Relaxed structures: Pnma Cr3C2(001) on Im-3m W(110)

5 cells of Cr3C2(001) on 11 of W(110), with [120] along [1-12]; the film is strained by +4.0% and −1.5% in the plane and −0.8% along its normal. The learned potential PET-MAD placed the film on the substrate, for up to three pairs of terminations. DFT then relaxed up to 6 Å on each side of the interface, with the rest of the substrate held and the rest of the film rigid, and the same atoms of each slab alone.

The interface (40 C, 60 Cr and 66 W atoms), relaxed in r2SCAN+rVV10:
166
Lattice="0 7.7376 0 -10.0307 -2.5792 0 0 0 35.84" pbc="T T F"
W -9.118 -1.287 6.54
W -6.382 -1.287 6.54
W -7.294 1.292 6.54
W -4.559 1.292 6.54
W -1.823 1.292 6.54
W -8.206 3.872 6.54
W -5.47 3.872 6.54
W -2.735 3.871 6.54
W 0.001 3.871 6.54
W -3.647 6.451 6.54
W -0.911 6.451 6.54
W -10.03 -2.578 8.691
W -8.206 0.001 8.691
W -5.47 0.001 8.691
W -2.734 0.001 8.691
W -9.118 2.58 8.691
W -6.382 2.58 8.691
W -3.646 2.58 8.691
W -0.911 2.58 8.691
W -7.294 5.16 8.691
W -4.558 5.16 8.691
W -1.823 5.16 8.691
W -9.119 -1.29 10.92
W -6.383 -1.29 10.92
W -7.295 1.29 10.92
W -4.559 1.29 10.92
W -1.824 1.29 10.92
W -8.207 3.869 10.92
W -5.471 3.869 10.92
W -2.736 3.869 10.92
W 0 3.869 10.92
W -3.647 6.448 10.92
W -0.912 6.448 10.92
W -8.21 -0.003 13.148
W -5.47 0.003 13.148
W -9.123 2.577 13.146
W -6.383 2.578 13.147
W -0.917 2.572 13.15
W -7.296 5.16 13.145
W -2.736 -0.002 13.152
W -3.646 2.578 13.152
W -4.554 5.157 13.15
W -1.825 5.157 13.154
W -0.004 7.734 13.154
W -9.112 -1.292 15.387
W -6.382 -1.274 15.372
W -7.295 1.29 15.372
W -4.564 1.291 15.398
W -1.829 1.275 15.383
W -8.204 3.887 15.355
W -5.476 3.871 15.362
W -2.732 3.854 15.403
W -0.001 3.868 15.371
W -3.652 6.44 15.379
W -0.914 6.44 15.397
W -9.111 2.613 17.522
W -4.576 5.144 17.544
W -2.735 -0.066 17.571
W -8.203 0.062 17.613
W -0.887 2.519 17.562
W -6.415 2.629 17.559
W -7.278 5.211 17.592
W -5.477 0.029 17.665
W -3.712 2.553 17.695
W -1.86 5.048 17.727
W -10.025 5.124 17.675
Cr -8.056 4.02 19.625
Cr -6.05 -1.496 19.664
Cr -3.945 0.647 19.742
Cr -7.419 1.623 19.74
Cr -10.028 1.941 19.679
Cr -1.959 2.668 19.746
Cr -5.459 3.817 19.694
Cr -9.43 -0.421 19.842
Cr -1.447 0.235 19.839
Cr -3.485 5.954 19.756
C -3.957 2.59 19.947
C -9.982 4.036 19.87
C -1.992 4.663 19.92
C -7.917 -1.785 20.146
C -5.888 0.388 20.125
C -2.872 -0.423 21.133
C -8.865 1.035 21.11
C -6.875 3.111 21.053
C -4.874 5.238 21.071
C -0.863 1.608 21.157
Cr -3.375 3.94 21.321
Cr -1.343 5.994 21.281
Cr -9.406 -2.354 21.357
Cr -7.407 -0.294 21.389
Cr -5.365 1.86 21.353
Cr -8.862 2.962 21.718
Cr -6.852 5.034 21.729
Cr -4.86 -0.571 21.766
Cr -2.858 1.512 21.8
Cr -0.843 3.534 21.777
C -4.425 2.919 22.845
C -2.417 4.983 22.821
C -0.439 7.036 22.85
C -8.485 -1.218 22.892
C -6.457 0.846 22.877
Cr -6.652 2.92 23.129
Cr -4.635 4.999 23.129
Cr -2.612 7.056 23.144
Cr -8.642 0.866 23.152
Cr -0.607 1.384 23.16
Cr -6.639 -0.954 23.686
Cr -4.633 1.122 23.684
Cr -2.615 3.212 23.681
Cr -8.646 4.722 23.683
Cr -0.616 5.261 23.675
C -6.457 4.71 23.943
C -4.447 -0.958 23.95
C -2.434 1.108 23.961
C -8.466 2.654 23.959
C -0.435 3.179 23.97
Cr -8.848 -0.867 25.092
Cr -6.841 1.197 25.092
Cr -4.835 3.26 25.092
Cr -2.829 5.323 25.092
Cr -0.823 7.387 25.092
Cr -3.355 -0.005 25.468
Cr -9.374 1.542 25.468
Cr -1.349 2.058 25.468
Cr -7.367 3.606 25.468
Cr -5.361 5.669 25.468
C -6.877 -0.73 25.702
C -4.871 1.333 25.702
C -2.865 3.397 25.702
C -8.883 4.944 25.702
C -0.859 5.46 25.702
C -9.975 0.147 26.802
C -1.95 0.663 26.802
C -7.969 2.21 26.802
C -5.963 4.274 26.802
C -3.956 6.337 26.802
Cr -5.459 -0.075 27.041
Cr -3.453 1.988 27.041
Cr -9.472 3.536 27.041
Cr -1.447 4.051 27.041
Cr -7.466 5.599 27.041
Cr -9.973 -1.813 27.265
Cr -7.966 0.25 27.265
Cr -5.96 2.314 27.265
Cr -3.954 4.377 27.265
Cr -1.948 6.441 27.265
C -6.267 -1.287 28.595
C -4.261 0.777 28.595
C -2.255 2.84 28.595
C -8.274 4.388 28.595
C -0.249 4.904 28.595
Cr -2.099 0.824 28.796
Cr -8.117 2.371 28.796
Cr -0.093 2.887 28.796
Cr -6.111 4.435 28.796
Cr -4.105 6.498 28.796
Cr -8.25 -1.448 29.179
Cr -6.244 0.616 29.179
Cr -4.237 2.679 29.179
Cr -2.231 4.742 29.179
Cr -0.225 6.806 29.179
C -8.23 0.505 29.332
C -0.206 1.021 29.332
C -6.224 2.568 29.332
C -4.218 4.632 29.332
C -2.212 6.695 29.332

The strained slab of Pnma Cr3C2(001) alone (40 C and 60 Cr atoms), relaxed in r2SCAN+rVV10:
100
Lattice="0 7.7376 0 -10.0307 -2.5792 0 0 0 23.04" pbc="T T F"
Cr -3.95 0.509 6.695
Cr -9.969 2.056 6.695
Cr -1.944 2.572 6.695
Cr -7.963 4.12 6.695
Cr -5.957 6.183 6.695
Cr -9.455 -0.346 6.899
Cr -1.43 0.169 6.899
Cr -7.449 1.717 6.899
Cr -5.442 3.78 6.899
Cr -3.436 5.843 6.899
C -7.906 -1.702 7.106
C -5.9 0.361 7.106
C -3.894 2.425 7.106
C -9.912 3.972 7.106
C -1.888 4.488 7.106
C -2.856 -0.48 8.113
C -8.875 1.068 8.114
C -0.85 1.583 8.113
C -6.869 3.131 8.113
C -4.862 5.194 8.113
Cr -9.389 -2.311 8.372
Cr -7.383 -0.248 8.372
Cr -5.377 1.815 8.372
Cr -3.371 3.879 8.372
Cr -1.365 5.942 8.372
Cr -4.847 -0.601 8.729
Cr -2.841 1.462 8.729
Cr -8.859 3.01 8.729
Cr -0.835 3.526 8.729
Cr -6.853 5.073 8.729
C -8.473 -1.208 9.897
C -6.467 0.855 9.897
C -4.46 2.919 9.897
C -2.454 4.982 9.898
C -0.448 7.045 9.897
Cr -2.632 -0.676 10.158
Cr -8.65 0.872 10.158
Cr -0.626 1.388 10.158
Cr -6.644 2.935 10.158
Cr -4.638 4.998 10.158
Cr -6.643 -0.937 10.7
Cr -4.637 1.126 10.7
Cr -2.631 3.189 10.7
Cr -8.649 4.737 10.7
Cr -0.625 5.253 10.7
C -4.462 -0.948 10.966
C -2.456 1.116 10.966
C -8.474 2.663 10.966
C -0.45 3.179 10.966
C -6.468 4.727 10.966
Cr -8.854 -0.864 12.106
Cr -6.848 1.2 12.106
Cr -4.842 3.263 12.106
Cr -2.836 5.327 12.106
Cr -0.83 7.39 12.106
Cr -3.362 -0.002 12.482
Cr -9.381 1.545 12.482
Cr -1.356 2.061 12.482
Cr -7.375 3.609 12.482
Cr -5.368 5.672 12.482
C -6.884 -0.727 12.716
C -4.878 1.336 12.716
C -2.872 3.4 12.716
C -8.89 4.947 12.716
C -0.866 5.463 12.716
C -9.982 0.15 13.816
C -1.957 0.666 13.816
C -7.976 2.213 13.816
C -5.97 4.277 13.816
C -3.963 6.34 13.816
Cr -5.466 -0.072 14.055
Cr -3.46 1.991 14.055
Cr -9.479 3.539 14.055
Cr -1.454 4.055 14.055
Cr -7.473 5.602 14.055
Cr -9.979 -1.81 14.279
Cr -7.973 0.254 14.279
Cr -5.967 2.317 14.279
Cr -3.961 4.38 14.279
Cr -1.955 6.444 14.279
C -6.274 -1.283 15.609
C -4.268 0.78 15.609
C -2.262 2.843 15.609
C -8.28 4.391 15.609
C -0.256 4.907 15.609
Cr -2.106 0.827 15.81
Cr -8.124 2.374 15.81
Cr -0.1 2.89 15.81
Cr -6.118 4.438 15.81
Cr -4.112 6.501 15.81
Cr -8.257 -1.445 16.193
Cr -6.251 0.619 16.193
Cr -4.244 2.682 16.193
Cr -2.238 4.746 16.193
Cr -0.232 6.809 16.193
C -8.237 0.508 16.346
C -0.213 1.024 16.346
C -6.231 2.571 16.346
C -4.225 4.635 16.346
C -2.219 6.698 16.346

The interface (40 C, 60 Cr and 66 W atoms), relaxed in r2SCAN+rVV10:
166
Lattice="0 7.7376 0 -10.0307 -2.5792 0 0 0 35.84" pbc="T T F"
W -9.118 -1.287 6.569
W -6.382 -1.287 6.569
W -7.294 1.292 6.569
W -4.559 1.292 6.569
W -1.823 1.292 6.569
W -8.206 3.872 6.569
W -5.47 3.872 6.569
W -2.735 3.871 6.569
W 0.001 3.871 6.569
W -3.647 6.451 6.569
W -0.911 6.451 6.569
W -10.03 -2.578 8.72
W -8.206 0.001 8.72
W -5.47 0.001 8.72
W -2.734 0.001 8.72
W -9.118 2.58 8.72
W -6.382 2.58 8.72
W -3.646 2.58 8.72
W -0.911 2.58 8.72
W -7.294 5.16 8.72
W -4.558 5.16 8.72
W -1.823 5.16 8.72
W -9.119 -1.29 10.948
W -6.383 -1.29 10.948
W -7.295 1.29 10.948
W -4.559 1.29 10.948
W -1.824 1.29 10.948
W -8.207 3.869 10.948
W -5.471 3.869 10.948
W -2.736 3.869 10.948
W 0 3.869 10.948
W -3.647 6.448 10.948
W -0.912 6.448 10.948
W -10.029 -2.572 13.173
W -8.205 -0.005 13.185
W -5.479 -0.004 13.189
W -2.742 0.004 13.185
W -9.115 2.576 13.18
W -6.385 2.571 13.187
W -3.653 2.574 13.171
W -0.909 2.575 13.182
W -7.298 5.159 13.183
W -4.567 5.159 13.183
W -1.824 5.164 13.162
W -6.395 -1.299 15.415
W -10.026 1.284 15.365
W -4.573 1.271 15.421
W -1.818 1.274 15.41
W -5.48 3.833 15.425
W -8.211 3.861 15.37
W -2.736 3.891 15.363
W -3.657 6.431 15.425
W -0.911 6.485 15.403
W -9.117 -1.286 15.466
W -7.287 1.261 15.482
W -9.13 2.582 17.546
W -3.581 2.63 17.477
W -1.8 5.232 17.532
W -5.398 -0.106 17.65
W -0.928 2.655 17.609
W -7.269 5.06 17.559
W -9.999 -2.529 17.723
W -2.753 -0.028 17.736
W -4.579 5.049 17.696
W -6.411 2.461 17.828
W -8.251 -0.013 17.876
C -8.257 3.824 19.099
C -0.306 4.255 19.151
C -6.183 5.931 19.217
C -2.269 2.177 19.333
C -4.24 0.224 19.586
Cr -2.433 4.169 19.647
Cr -4.418 2.173 19.695
Cr -0.455 6.249 19.671
Cr -8.326 -1.899 19.784
Cr -6.395 0.213 19.829
Cr -8.447 2.004 20.082
Cr -0.377 2.481 20.148
Cr -6.414 4.093 20.092
Cr -4.364 6.122 20.11
Cr -2.327 0.465 20.227
C -8.349 -0.012 20.363
C -6.343 2.083 20.395
C -0.213 0.381 20.451
C -4.252 4.005 20.513
C -2.224 6.013 20.519
Cr -6.595 -1.576 21.648
Cr -2.606 2.546 21.646
Cr -8.649 4.114 21.616
Cr -0.634 4.602 21.614
Cr -4.592 0.459 21.67
Cr -9.133 -1.227 21.964
Cr -7.155 0.856 21.964
Cr -5.155 2.892 21.955
Cr -3.137 4.936 21.968
Cr -1.112 6.99 21.986
C -2.63 0.614 22.217
C -8.676 2.177 22.154
C -0.633 2.682 22.182
C -6.66 4.223 22.158
C -4.637 6.272 22.177
C -7.703 -0.595 23.245
C -5.706 1.456 23.25
C -3.701 3.513 23.272
C -9.707 5.074 23.263
C -1.684 5.571 23.282
Cr -3.207 -0.813 23.5
Cr -9.227 0.754 23.481
Cr -1.193 1.263 23.498
Cr -7.231 2.812 23.481
Cr -5.22 4.866 23.488
Cr -5.73 -0.469 23.84
Cr -3.721 1.586 23.84
Cr -1.714 3.638 23.846
Cr -7.734 5.207 23.833
Cr -9.734 3.132 23.85
C -2.098 0.125 25.022
C -8.116 1.672 25.022
C -0.091 2.188 25.022
C -6.11 3.735 25.022
C -4.104 5.799 25.022
Cr -9.949 -2.458 25.267
Cr -7.943 -0.395 25.267
Cr -5.937 1.669 25.267
Cr -3.931 3.732 25.267
Cr -1.925 5.795 25.267
Cr -3.954 -0.127 25.799
Cr -9.972 1.42 25.799
Cr -1.947 1.936 25.799
Cr -7.966 3.484 25.799
Cr -5.96 5.547 25.799
C -6.11 -0.131 26.054
C -4.103 1.932 26.054
C -2.097 3.996 26.054
C -8.116 5.543 26.054
C -0.091 6.059 26.054
Cr -9.739 -0.73 27.224
Cr -1.715 -0.214 27.224
Cr -7.733 1.333 27.224
Cr -5.727 3.396 27.224
Cr -3.721 5.46 27.224
Cr -7.217 -1.084 27.628
Cr -5.211 0.979 27.628
Cr -3.204 3.042 27.628
Cr -9.223 4.59 27.628
Cr -1.198 5.106 27.628
C -3.713 -0.325 27.841
C -9.732 1.222 27.841
C -1.707 1.738 27.841
C -7.726 3.286 27.841
C -5.719 5.349 27.841
C -8.693 -1.686 28.849
C -6.686 0.378 28.849
C -4.68 2.441 28.849
C -2.674 4.504 28.849
C -0.668 6.568 28.849
Cr -5.132 -0.988 29.085
Cr -3.126 1.075 29.085
Cr -9.144 2.623 29.085
Cr -1.119 3.139 29.085
Cr -7.138 4.686 29.085
Cr -8.63 0.233 29.266
Cr -0.606 0.749 29.266
Cr -6.624 2.297 29.266
Cr -4.618 4.36 29.266
Cr -2.612 6.424 29.266

The strained slab of Pnma Cr3C2(001) alone (40 C and 60 Cr atoms), relaxed in r2SCAN+rVV10:
100
Lattice="0 7.7376 0 -10.0307 -2.5792 0 0 0 23.04" pbc="T T F"
C -4.431 0.265 6.754
C -2.424 2.328 6.754
C -8.443 3.876 6.754
C -0.418 4.392 6.754
C -6.437 5.939 6.754
Cr -8.413 -1.923 6.877
Cr -6.407 0.141 6.877
Cr -4.401 2.204 6.877
Cr -2.394 4.267 6.877
Cr -0.388 6.331 6.877
Cr -2.523 0.451 7.238
Cr -8.541 1.999 7.238
Cr -0.516 2.515 7.238
Cr -6.535 4.062 7.238
Cr -4.529 6.125 7.238
C -8.413 -0.006 7.441
C -0.388 0.51 7.441
C -6.407 2.057 7.441
C -4.401 4.121 7.441
C -2.394 6.184 7.441
Cr -6.645 -1.598 8.795
Cr -4.639 0.465 8.795
Cr -2.633 2.528 8.795
Cr -8.652 4.076 8.795
Cr -0.627 4.592 8.795
Cr -9.17 -1.264 8.988
Cr -7.164 0.799 8.988
Cr -5.157 2.862 8.988
Cr -3.151 4.926 8.988
Cr -1.145 6.989 8.988
C -8.67 2.135 9.25
C -0.646 2.651 9.25
C -6.664 4.198 9.25
C -4.658 6.261 9.25
C -2.652 0.587 9.25
C -7.752 -0.608 10.331
C -5.746 1.455 10.331
C -3.74 3.519 10.331
C -9.758 5.066 10.331
C -1.734 5.582 10.331
Cr -3.244 -0.812 10.563
Cr -9.262 0.736 10.563
Cr -1.238 1.252 10.563
Cr -7.256 2.799 10.563
Cr -5.25 4.862 10.563
Cr -5.764 -0.477 10.942
Cr -3.758 1.586 10.942
Cr -9.776 3.134 10.942
Cr -1.752 3.65 10.942
Cr -7.77 5.197 10.942
C -2.137 0.122 12.098
C -8.156 1.669 12.098
C -0.131 2.185 12.098
C -6.149 3.733 12.098
C -4.143 5.796 12.098
Cr -9.989 -2.461 12.344
Cr -7.983 -0.397 12.344
Cr -5.976 1.666 12.344
Cr -3.97 3.729 12.344
Cr -1.964 5.793 12.344
Cr -3.993 -0.13 12.875
Cr -10.011 1.418 12.875
Cr -1.987 1.934 12.875
Cr -8.005 3.481 12.875
Cr -5.999 5.544 12.875
C -6.149 -0.134 13.131
C -4.143 1.93 13.131
C -2.137 3.993 13.131
C -8.155 5.541 13.131
C -0.131 6.056 13.131
Cr -9.779 -0.733 14.3
Cr -1.754 -0.217 14.3
Cr -7.773 1.33 14.3
Cr -5.767 3.394 14.3
Cr -3.761 5.457 14.3
Cr -7.256 -1.087 14.705
Cr -5.25 0.976 14.705
Cr -3.244 3.04 14.705
Cr -9.263 4.587 14.705
Cr -1.238 5.103 14.705
C -3.753 -0.328 14.918
C -9.771 1.22 14.918
C -1.747 1.735 14.918
C -7.765 3.283 14.918
C -5.759 5.346 14.918
C -8.732 -1.689 15.925
C -6.726 0.375 15.925
C -4.72 2.438 15.925
C -2.714 4.501 15.925
C -0.708 6.565 15.925
Cr -5.171 -0.991 16.161
Cr -3.165 1.073 16.161
Cr -9.184 2.62 16.161
Cr -1.159 3.136 16.161
Cr -7.177 4.684 16.161
Cr -8.67 0.231 16.342
Cr -0.645 0.747 16.342
Cr -6.664 2.294 16.342
Cr -4.657 4.357 16.342
Cr -2.651 6.421 16.342
